Relaxed crystal structures

RbMn2F6 (Imma), relaxed in r2SCAN+U:
{"group": "Imma", "cell": {"a": 7.729, "b": 7.361, "c": 10.272}, "sites": [["Rb", "4e", 0, 0.25, 0.6212], ["Mn", "4a", 0, 0, 0], ["Mn", "4c", 0.25, 0.25, 0.25], ["F", "4e", 0, 0.25, 0.9144], ["F", "4e", 0, 0.25, 0.3284], ["F", "16j", 0.1978, 0.0659, 0.1276]]}

CsMn2F6 (I-4m2), relaxed in r2SCAN+U:
{"group": "I-4m2", "cell": {"a": 5.815, "c": 8.435}, "sites": [["Cs", "2a", 0, 0, 0], ["Mn", "2c", 0, 0.5, 0.25], ["Mn", "2d", 0, 0.5, 0.75], ["F", "4f", 0, 0.5, 0.0107], ["F", "8h", 0.2686, 0.7686, 0.25]]}

CsMn2F6 (Imma), relaxed in PBE+U:
{"group": "Imma", "cell": {"a": 7.928, "b": 7.545, "c": 10.564}, "sites": [["Cs", "4e", 0, 0.25, 0.6221], ["Mn", "4a", 0, 0, 0], ["Mn", "4c", 0.25, 0.25, 0.25], ["F", "4e", 0, 0.25, 0.919], ["F", "4e", 0, 0.25, 0.3246], ["F", "16j", 0.1968, 0.0691, 0.1297]]}
